Relaxed crystal structures

HfTiZnN (Cmcm), relaxed in r2SCAN:
{"group": "Cmcm", "cell": {"a": 3.139, "b": 16.702, "c": 4.164}, "sites": [["Hf", "4c", 0, 0.1095, 0.25], ["Ti", "4c", 0, 0.2865, 0.25], ["Zn", "4c", 0, 0.4598, 0.25], ["N", "4c", 0, 0.7017, 0.25]]}

HfTiZnN (P63mc), relaxed in r2SCAN:
{"group": "P6_3mc", "cell": {"a": 3.123, "c": 13.565}, "sites": [["N", "2a", 0, 0, 0], ["Hf", "2b", "1/3", "2/3", 0.0948], ["Ti", "2b", "1/3", "2/3", 0.4211], ["Zn", "2b", "1/3", "2/3", 0.762]]}

HfTiAs (Pnma), relaxed in r2SCAN:
{"group": "Pnma", "cell": {"a": 6.871, "b": 3.616, "c": 8.359}, "sites": [["Hf", "4c", 0.0432, 0.25, 0.1649], ["Ti", "4c", 0.1324, 0.25, 0.5584], ["As", "4c", 0.2572, 0.25, 0.8578]]}

HfTiAs (I4/mmm), relaxed in r2SCAN:
{"group": "I4/mmm", "cell": {"a": 3.746, "c": 14.742}, "sites": [["Ti", "4c", 0, 0.5, 0], ["Hf", "4e", 0, 0, 0.3201], ["As", "4e", 0, 0, 0.1304]]}

HfTiRe (Imma), relaxed in r2SCAN:
{"group": "Imma", "cell": {"a": 5.169, "b": 5.497, "c": 7.422}, "sites": [["Hf", "4e", 0, 0.25, 0.6226], ["Ti", "4a", 0, 0, 0], ["Re", "4c", 0.25, 0.25, 0.25]]}

HfTiRe (P4/nmm), relaxed in r2SCAN:
{"group": "P4/nmm", "origin": 2, "cell": {"a": 3.235, "c": 10.154}, "sites": [["Hf", "2c", 0.25, 0.25, 0.1111], ["Ti", "2c", 0.25, 0.25, 0.408], ["Re", "2c", 0.25, 0.25, 0.7302]]}

HfTi2N (P63/mmc), relaxed in r2SCAN:
{"group": "P6_3/mmc", "cell": {"a": 3.025, "c": 14.864}, "sites": [["N", "2a", 0, 0, 0], ["Ti", "4f", "1/3", "2/3", 0.0781], ["Hf", "2d", "1/3", "2/3", 0.75]]}
